Relaxed structures from a DFT study of these cases:
- the reaction [CH3O3S]* + MoO2Cl2 → Cl* + [CH3O3S]MoO2Cl at a full inhibitor layer of methanesulfonic acid (bound by MeSO3H + OH* → CH3SO3* + H2O; 3.4 per nm²), less one molecule per cell, on amorphous SiO2 with 4.1 OH per nm²
- MoO2Cl2 adsorbed on a full inhibitor layer of methanesulfonic acid (bound by MeSO3H + OH* → CH3SO3* + H2O; 3.4 per nm²) on amorphous SiO2 with 4.1 OH per nm²
- the reaction O-H* + MoO2Cl2 → O-MoO2Cl* + HCl at a full inhibitor layer of methanesulfonic acid (bound by MeSO3H + OH* → CH3SO3* + H2O; 3.4 per nm²), less one molecule per cell, on amorphous SiO2 with 4.1 OH per nm²
- MoO2Cl2 adsorbed on a full inhibitor layer of methanesulfonic acid (bound by MeSO3H + OH* → CH3SO3* + H2O; 3.4 per nm²), less one molecule per cell, on amorphous SiO2 with 4.1 OH per nm²
- the reaction O-H* + MoO2Cl2 → O-MoO2Cl* + HCl at a full inhibitor layer of methanesulfonic acid (bound by MeSO3H + OH* → CH3SO3* + H2O; 3.4 per nm²) on amorphous SiO2 with 4.1 OH per nm²
- the reaction [CH3O3S]* + MoO2Cl2 → Cl* + [CH3O3S]MoO2Cl at a full inhibitor layer of methanesulfonic acid (bound by MeSO3H + OH* → CH3SO3* + H2O; 3.4 per nm²) on amorphous SiO2 with 4.1 OH per nm²

They can include metastable forms and reference structures, such as a clean host or a free molecule. Learned potentials proposed many of the starting structures, and made any amorphous part.

A slab (C4Cl2H20MoO70S4Si29), relaxed in r2SCAN+rVV10 with the first 34 atoms held:
130
Lattice="12.0481 0 0 -0.1842 12.0409 0 0 0 27.5" pbc="T T F"
H 6.495 8.504 6
H 1.397 2.37 6.221
H 5.891 4.253 6.189
H 11.44 11.547 6.235
O 0.269 11.591 6.618
O 0.771 2.226 6.933
O 8.161 3.645 7.092
H 10.633 4.226 7.212
Si 6.606 3.958 7.436
Si 6.571 8.685 7.449
Si 0.771 0.764 7.654
O 7.192 10.182 7.743
H 2.94 4.14 7.884
Si 9.444 3.98 8.027
O 5.941 2.668 8.148
O 7.549 7.546 8.092
O 5.076 8.57 8.086
O 2.237 0.405 8.21
O 6.488 5.182 8.481
O 9.145 0.083 8.704
O 11.695 0.874 8.784
O 9.067 5.368 8.81
O 3.884 10.753 8.875
O 9.703 2.679 8.951
Si 7.654 6.183 8.968
Si 7.948 10.878 9
Si 3.326 0.06 9.347
Si 10.2 1.178 9.301
Si 4.285 9.267 9.312
O 8.806 9.659 9.647
O 2.968 8.441 9.835
O 6.863 11.426 10.101
O 5.329 9.28 10.562
O 2.308 11.819 10.685
Si 3.013 4.295 9.327
O 3.032 5.891 9.458
O 4.472 1.16 9.653
Si 5.354 2.513 9.651
O 4.376 3.741 9.992
O 1.797 3.594 10.138
O 7.342 6.395 10.545
Si 2.856 7.021 10.565
O 6.555 2.631 10.732
O 10.333 1.113 10.909
O 1.396 6.782 11.243
Si 9.181 9.475 11.216
O 10.648 10.023 11.522
O 11.741 3.286 11.552
O 4.125 7.038 11.59
O 9.037 3.193 11.747
Si 1.311 3.306 11.66
O 9.014 7.95 11.698
Si 7.071 11.5 11.718
Si 10.452 2.388 11.918
Si 4.986 8.398 11.929
Si 7.594 2.468 11.953
Si 7.704 7.042 11.979
Si 1.978 0.285 12.124
O 7.911 0.885 12.067
O 8.135 10.348 12.099
O 1.971 1.922 12.208
O 0.273 11.854 12.267
O 6.421 7.903 12.503
O 1.734 4.578 12.615
Si 1.173 6.107 12.702
O 5.827 11.313 12.731
Si 11.392 10.672 12.804
O 4.039 9.228 12.933
O 8.065 5.948 13.121
O 2.699 11.539 13.195
O 11.711 6.069 13.322
O 10.711 1.901 13.432
O 7.001 2.912 13.394
O 0.206 9.428 13.383
O 1.896 7.195 13.681
O 10.3 11.37 13.809
H 5.272 5.97 13.878
H 8.546 9.824 14.011
Si 3.327 10.269 13.97
Si 1.108 8.488 14.341
Si 5.811 11.446 14.388
Si 10.156 0.786 14.45
Si 8.563 5.544 14.601
Si 7.253 2.022 14.747
O 9.036 4.002 14.688
Cl 9.16 8.893 14.673
O 6.042 0.965 14.751
O 8.625 1.153 14.778
C 4.881 5.962 14.893
Si 11.414 6.376 14.902
O 2.283 9.429 14.894
H 3.984 6.577 14.957
O 7.019 10.614 15.022
O 4.436 10.848 14.956
O 9.837 6.38 15.146
H 4.688 4.948 15.247
O 0.789 11.981 15.194
O 0.061 7.772 15.366
H 9.57 3.814 15.49
O 6.317 8.032 15.589
O 0.068 5.137 15.747
O 7.341 5.797 15.681
O 10.891 0.873 15.923
S 6.062 6.66 15.989
O 7.073 2.931 16.098
S 0.217 0.23 16.382
H 11.058 10.151 16.404
Mo 7.435 9.9 16.786
O 4.847 3.307 17.039
O 10.617 3.675 16.984
C 11.569 10.77 17.138
H 1.404 3.253 17.209
S 11.603 4.705 17.203
O 5.691 6.404 17.336
O 8.473 11.132 17.283
O 0.768 1.095 17.371
S 6.094 2.674 17.351
H 0.431 10.284 17.49
O 6.13 1.289 17.696
O 6.043 10.111 17.686
Cl 8.517 8.138 17.822
C 1.035 4.041 17.859
O 11.22 5.882 17.917
H 1.742 4.86 17.965
H 10.903 11.008 17.964
H 7.015 4.65 18.228
C 6.975 3.612 18.549
H 7.966 3.177 18.655
H 0.778 3.621 18.83
H 6.412 3.522 19.476

A slab (C4ClH19MoO70S4Si29), relaxed in r2SCAN+rVV10 with the first 34 atoms held:
128
Lattice="12.0481 0 0 -0.1842 12.0409 0 0 0 27.5" pbc="T T F"
H 6.495 8.504 6
H 1.397 2.37 6.221
H 5.891 4.253 6.189
H 11.44 11.547 6.235
O 0.269 11.591 6.618
O 0.771 2.226 6.933
O 8.161 3.645 7.092
H 10.633 4.226 7.212
Si 6.606 3.958 7.436
Si 6.571 8.685 7.449
Si 0.771 0.764 7.654
O 7.192 10.182 7.743
H 2.94 4.14 7.884
Si 9.444 3.98 8.027
O 5.941 2.668 8.148
O 7.549 7.546 8.092
O 5.076 8.57 8.086
O 2.237 0.405 8.21
O 6.488 5.182 8.481
O 9.145 0.083 8.704
O 11.695 0.874 8.784
O 9.067 5.368 8.81
O 3.884 10.753 8.875
O 9.703 2.679 8.951
Si 7.654 6.183 8.968
Si 7.948 10.878 9
Si 3.326 0.06 9.347
Si 10.2 1.178 9.301
Si 4.285 9.267 9.312
O 8.806 9.659 9.647
O 2.968 8.441 9.835
O 6.863 11.426 10.101
O 5.329 9.28 10.562
O 2.308 11.819 10.685
Si 3.006 4.295 9.33
O 3.013 5.891 9.462
O 4.472 1.163 9.658
Si 5.355 2.517 9.656
O 4.372 3.744 9.99
O 1.794 3.602 10.156
O 7.326 6.44 10.528
Si 2.857 7.022 10.57
O 6.545 2.646 10.756
O 10.33 1.096 10.905
Si 9.188 9.478 11.223
O 1.413 6.799 11.279
O 10.669 10.007 11.509
O 11.733 3.268 11.568
O 4.135 7.031 11.583
Si 1.303 3.305 11.675
Si 7.095 11.487 11.713
O 9.045 3.176 11.771
O 9.007 7.962 11.751
Si 10.453 2.358 11.926
Si 4.973 8.403 11.921
Si 7.594 2.463 11.969
Si 7.671 7.071 11.968
Si 1.994 0.285 12.135
O 7.904 0.882 12.066
O 8.171 10.367 12.096
O 1.972 1.922 12.217
O 0.293 11.838 12.3
O 6.405 7.939 12.512
O 1.697 4.577 12.644
Si 1.171 6.118 12.731
O 5.854 11.277 12.729
Si 11.418 10.632 12.797
O 3.997 9.227 12.9
O 7.954 5.923 13.072
O 2.744 11.571 13.214
O 11.691 6.146 13.303
O 0.27 9.391 13.321
O 10.735 1.807 13.412
O 7.037 2.877 13.437
O 1.915 7.166 13.741
O 10.347 11.249 13.882
Si 3.354 10.276 13.967
H 5.158 6.178 14.076
Si 1.143 8.493 14.341
Si 10.193 0.704 14.448
Si 5.892 11.375 14.377
Si 8.551 5.638 14.537
O 9.187 4.165 14.639
O 6.094 0.886 14.797
O 8.67 1.1 14.761
Si 7.293 1.951 14.76
Si 11.286 6.535 14.838
O 9.696 6.731 14.911
O 2.302 9.451 14.901
O 4.524 10.757 14.946
O 7.153 10.575 14.983
C 4.875 6.199 15.127
O 1.054 0.002 15.233
H 4.057 6.901 15.286
O 0.036 7.854 15.356
H 9.572 3.927 15.508
H 4.628 5.205 15.5
O 6.631 8.077 15.573
O 11.818 5.251 15.74
O 7.357 5.742 15.681
O 10.93 0.878 15.915
O 7.212 2.874 16.107
S 6.235 6.773 16.076
S 0.269 0.29 16.402
H 11.2 10.17 16.433
Mo 7.552 10.041 16.77
O 5.04 3.524 17.021
O 10.404 3.83 17.1
H 1.174 3.389 17.173
S 11.399 4.867 17.229
C 11.648 10.829 17.175
O 8.428 11.387 17.286
O 0.774 1.19 17.386
S 6.211 2.77 17.36
O 5.981 6.622 17.466
Cl 9.009 8.42 17.471
H 0.509 10.385 17.581
O 6.176 10.025 17.722
O 6.089 1.404 17.751
C 0.86 4.206 17.817
H 1.588 5.015 17.852
O 11.058 6.059 17.938
H 10.934 11.058 17.962
H 7.319 4.671 18.188
C 7.183 3.649 18.532
H 8.132 3.128 18.643
H 0.658 3.823 18.816
H 6.617 3.632 19.462

A slab (C4H20O68S4Si29), relaxed in r2SCAN+rVV10 with the first 34 atoms held:
125
Lattice="12.0481 0 0 -0.1842 12.0409 0 0 0 27.5" pbc="T T F"
H 6.495 8.504 6
H 1.397 2.37 6.221
H 5.891 4.253 6.189
H 11.44 11.547 6.235
O 0.269 11.591 6.618
O 0.771 2.226 6.933
O 8.161 3.645 7.092
H 10.633 4.226 7.212
Si 6.606 3.958 7.436
Si 6.571 8.685 7.449
Si 0.771 0.764 7.654
O 7.192 10.182 7.743
H 2.94 4.14 7.884
Si 9.444 3.98 8.027
O 5.941 2.668 8.148
O 7.549 7.546 8.092
O 5.076 8.57 8.086
O 2.237 0.405 8.21
O 6.488 5.182 8.481
O 9.145 0.083 8.704
O 11.695 0.874 8.784
O 9.067 5.368 8.81
O 3.884 10.753 8.875
O 9.703 2.679 8.951
Si 7.654 6.183 8.968
Si 7.948 10.878 9
Si 3.326 0.06 9.347
Si 10.2 1.178 9.301
Si 4.285 9.267 9.312
O 8.806 9.659 9.647
O 2.968 8.441 9.835
O 6.863 11.426 10.101
O 5.329 9.28 10.562
O 2.308 11.819 10.685
Si 3.011 4.298 9.331
O 3.017 5.892 9.471
O 4.467 1.164 9.656
Si 5.357 2.513 9.658
O 4.38 3.746 9.99
O 1.802 3.599 10.155
O 7.324 6.441 10.526
Si 2.855 7.026 10.578
O 6.532 2.619 10.776
O 10.341 1.106 10.903
Si 9.2 9.475 11.215
O 1.409 6.802 11.281
O 11.72 3.296 11.539
O 10.682 10.008 11.485
O 4.135 7.036 11.59
Si 1.289 3.315 11.668
O 9.029 7.956 11.733
Si 7.099 11.474 11.719
O 9.023 3.175 11.767
Si 10.446 2.38 11.909
Si 4.979 8.406 11.92
Si 7.592 2.43 11.981
Si 7.686 7.081 11.957
Si 1.996 0.282 12.137
O 7.945 0.859 12.059
O 8.167 10.343 12.089
O 1.946 1.922 12.217
O 0.309 11.815 12.349
O 6.42 7.952 12.495
O 1.683 4.582 12.645
Si 1.151 6.127 12.735
Si 11.413 10.6 12.8
O 5.869 11.303 12.755
O 4 9.257 12.87
O 7.976 5.94 13.06
O 11.668 6.148 13.301
O 0.234 9.349 13.336
O 2.729 11.601 13.26
O 10.75 1.838 13.392
O 7.021 2.791 13.461
H 5.42 5.71 13.573
O 1.898 7.163 13.751
O 10.321 11.255 13.83
Si 3.358 10.272 13.966
Si 10.251 0.709 14.415
Si 1.122 8.487 14.381
Si 5.939 11.292 14.418
Si 8.547 5.629 14.533
O 9.178 4.155 14.566
C 4.969 5.587 14.554
H 3.977 6.04 14.57
O 8.742 1.092 14.814
Si 7.344 1.902 14.797
H 4.926 4.535 14.832
O 6.2 0.782 14.916
Si 11.287 6.498 14.856
O 2.304 9.448 14.878
O 9.696 6.698 14.978
O 7.167 10.42 14.979
O 4.525 10.743 14.952
H 6.963 9.49 15.171
H 9.577 3.888 15.426
O 0.042 7.801 15.39
O 6.056 7.815 15.396
O 7.335 5.75 15.641
O 11.833 5.175 15.696
O 11.161 0.892 15.777
S 5.924 6.433 15.771
O 7.162 2.923 16.07
O 0.18 10.85 16.054
H 9.486 10.689 16.642
H 1.025 3.014 16.781
S 11.524 11.847 16.804
O 10.356 3.673 16.905
S 11.415 4.625 17.131
O 5.42 6.096 17.06
H 4.906 1.759 17.191
C 10.035 11.17 17.452
S 7.086 2.526 17.628
C 0.827 3.752 17.556
H 4.969 3.508 17.661
H 1.636 4.47 17.666
O 0.352 0.549 17.808
O 7.612 1.199 17.759
C 5.339 2.503 17.857
H 9.447 11.972 17.894
O 11.195 5.726 18.007
H 10.328 10.433 18.198
O 7.647 3.61 18.354
H 0.618 3.242 18.495
H 5.168 2.231 18.897

A slab (C4Cl2H20MoO70S4Si29), relaxed in r2SCAN+rVV10 with the first 34 atoms held:
130
Lattice="12.0481 0 0 -0.1842 12.0409 0 0 0 27.5" pbc="T T F"
H 6.495 8.504 6
H 1.397 2.37 6.221
H 5.891 4.253 6.189
H 11.44 11.547 6.235
O 0.269 11.591 6.618
O 0.771 2.226 6.933
O 8.161 3.645 7.092
H 10.633 4.226 7.212
Si 6.606 3.958 7.436
Si 6.571 8.685 7.449
Si 0.771 0.764 7.654
O 7.192 10.182 7.743
H 2.94 4.14 7.884
Si 9.444 3.98 8.027
O 5.941 2.668 8.148
O 7.549 7.546 8.092
O 5.076 8.57 8.086
O 2.237 0.405 8.21
O 6.488 5.182 8.481
O 9.145 0.083 8.704
O 11.695 0.874 8.784
O 9.067 5.368 8.81
O 3.884 10.753 8.875
O 9.703 2.679 8.951
Si 7.654 6.183 8.968
Si 7.948 10.878 9
Si 3.326 0.06 9.347
Si 10.2 1.178 9.301
Si 4.285 9.267 9.312
O 8.806 9.659 9.647
O 2.968 8.441 9.835
O 6.863 11.426 10.101
O 5.329 9.28 10.562
O 2.308 11.819 10.685
Si 2.996 4.299 9.333
O 2.994 5.895 9.468
O 4.469 1.165 9.656
Si 5.35 2.52 9.654
O 4.369 3.748 9.987
O 1.787 3.606 10.161
O 7.332 6.444 10.526
Si 2.848 7.025 10.582
O 6.539 2.643 10.757
O 10.335 1.104 10.906
Si 9.206 9.483 11.216
O 1.414 6.806 11.311
O 10.692 10.012 11.483
O 11.735 3.275 11.582
O 4.141 7.026 11.578
Si 1.306 3.312 11.687
O 9.028 7.966 11.741
Si 7.098 11.481 11.712
O 9.036 3.174 11.776
Si 10.453 2.364 11.932
Si 4.982 8.395 11.91
Si 7.589 2.456 11.967
Si 7.692 7.08 11.959
Si 2.008 0.288 12.143
O 7.909 0.878 12.067
O 8.177 10.362 12.086
O 1.985 1.922 12.198
O 0.316 11.831 12.36
O 6.42 7.945 12.494
O 1.71 4.582 12.65
O 5.857 11.284 12.732
Si 1.176 6.12 12.767
Si 11.423 10.61 12.798
O 4.007 9.235 12.874
O 7.986 5.928 13.053
O 0.266 9.364 13.318
O 2.753 11.594 13.255
O 10.729 1.808 13.416
O 7.01 2.855 13.438
O 11.698 6.119 13.355
O 1.909 7.174 13.773
O 10.305 11.242 13.819
H 5.332 6.047 13.895
Si 3.374 10.265 13.957
Si 10.193 0.682 14.423
Si 1.134 8.504 14.38
Si 5.938 11.331 14.387
Si 8.595 5.623 14.508
O 9.247 4.156 14.559
Si 7.288 1.924 14.746
O 6.105 0.844 14.833
O 8.674 1.104 14.767
C 4.968 6.167 14.914
Si 11.298 6.521 14.895
O 9.701 6.737 14.936
O 2.331 9.447 14.887
O 4.557 10.718 14.945
H 4.176 6.914 14.953
O 7.231 10.6 14.983
H 7.156 9.643 15.141
O 1.584 2.183 15.266
H 4.612 5.223 15.322
O 0.028 7.858 15.389
O 6.795 7.98 15.365
H 9.524 3.864 15.45
O 7.388 5.643 15.644
O 10.968 0.801 15.871
S 6.291 6.747 15.911
O 0.274 10.937 15.867
H 4.067 1.032 16.129
O 7.13 2.858 16.097
Cl 11.827 5.003 16.15
O 3.163 3.79 16.316
H 9.633 10.299 16.349
S 2.334 2.556 16.416
S 11.476 11.706 16.736
C 3.351 1.223 16.928
H 2.695 0.366 17.08
O 9.258 3.347 17.185
C 10.088 10.744 17.234
O 5.964 6.674 17.295
S 7.988 2.715 17.432
Cl 2.689 6.711 17.428
O 1.47 2.906 17.64
H 9.386 11.4 17.747
O 0.197 0.309 17.865
O 7.969 1.347 17.851
H 3.858 1.5 17.852
H 10.468 9.97 17.9
H 6.985 4.722 18.136
Mo 2.3 4.646 18.293
C 7.029 3.704 18.516
H 6.032 3.275 18.596
O 3.639 4.213 19.211
O 1.066 4.935 19.39
H 7.539 3.667 19.478

A slab (C3ClH17O65S3Si29), relaxed in r2SCAN+rVV10 with the first 34 atoms held:
118
Lattice="12.0481 0 0 -0.1842 12.0409 0 0 0 27.5" pbc="T T F"
H 6.495 8.504 6
H 1.397 2.37 6.221
H 5.891 4.253 6.189
H 11.44 11.547 6.235
O 0.269 11.591 6.618
O 0.771 2.226 6.933
O 8.161 3.645 7.092
H 10.633 4.226 7.212
Si 6.606 3.958 7.436
Si 6.571 8.685 7.449
Si 0.771 0.764 7.654
O 7.192 10.182 7.743
H 2.94 4.14 7.884
Si 9.444 3.98 8.027
O 5.941 2.668 8.148
O 7.549 7.546 8.092
O 5.076 8.57 8.086
O 2.237 0.405 8.21
O 6.488 5.182 8.481
O 9.145 0.083 8.704
O 11.695 0.874 8.784
O 9.067 5.368 8.81
O 3.884 10.753 8.875
O 9.703 2.679 8.951
Si 7.654 6.183 8.968
Si 7.948 10.878 9
Si 3.326 0.06 9.347
Si 10.2 1.178 9.301
Si 4.285 9.267 9.312
O 8.806 9.659 9.647
O 2.968 8.441 9.835
O 6.863 11.426 10.101
O 5.329 9.28 10.562
O 2.308 11.819 10.685
Si 3 4.298 9.332
O 2.989 5.893 9.471
O 4.466 1.168 9.656
Si 5.352 2.52 9.656
O 4.374 3.752 9.985
O 1.797 3.59 10.155
O 7.334 6.438 10.53
Si 2.844 7.026 10.582
O 6.533 2.64 10.766
O 10.332 1.102 10.904
Si 9.201 9.483 11.217
O 1.406 6.808 11.301
O 10.687 10.011 11.485
O 11.727 3.281 11.553
O 4.136 7.026 11.58
Si 1.296 3.31 11.676
O 9.022 7.967 11.741
Si 7.094 11.482 11.715
O 9.031 3.177 11.767
Si 10.448 2.37 11.918
Si 4.977 8.396 11.912
Si 7.588 2.454 11.974
Si 7.689 7.078 11.964
Si 2.004 0.283 12.141
O 7.911 0.878 12.067
O 8.175 10.363 12.087
O 1.964 1.921 12.218
O 0.311 11.828 12.348
O 6.413 7.938 12.498
O 1.692 4.581 12.642
O 5.854 11.289 12.733
Si 1.158 6.122 12.756
Si 11.422 10.608 12.797
O 3.999 9.239 12.869
O 7.993 5.939 13.069
O 11.681 6.134 13.34
O 0.265 9.365 13.317
O 2.742 11.591 13.256
O 10.742 1.819 13.399
O 7.022 2.848 13.451
O 1.902 7.164 13.767
O 10.321 11.247 13.83
H 5.202 6.004 13.969
Si 3.371 10.266 13.962
Si 10.221 0.696 14.418
Si 1.131 8.5 14.376
Si 5.936 11.328 14.392
Si 8.6 5.62 14.523
O 9.252 4.152 14.561
O 6.13 0.835 14.841
O 8.701 1.097 14.771
Si 7.31 1.909 14.756
Si 11.316 6.499 14.903
O 2.329 9.437 14.882
O 4.559 10.708 14.941
C 4.905 6.081 15.014
O 9.715 6.712 14.979
O 7.23 10.579 14.971
H 4.083 6.788 15.123
H 7.139 9.627 15.143
H 4.629 5.107 15.416
O 0.031 7.853 15.387
O 6.687 7.954 15.394
H 9.548 3.873 15.451
O 7.378 5.637 15.648
O 11.045 0.871 15.83
O 0.324 10.995 15.923
S 6.257 6.702 15.952
O 7.174 2.842 16.113
Cl 11.959 4.995 16.104
H 9.673 10.4 16.38
S 11.528 11.801 16.759
O 9.282 3.424 17.194
O 5.965 6.611 17.344
C 10.125 10.858 17.26
S 8.051 2.717 17.433
O 8.11 1.346 17.834
H 9.425 11.525 17.76
O 0.217 0.452 17.872
H 10.497 10.091 17.938
H 6.928 4.646 18.175
C 7.049 3.63 18.545
H 6.093 3.12 18.638
H 7.58 3.622 19.497
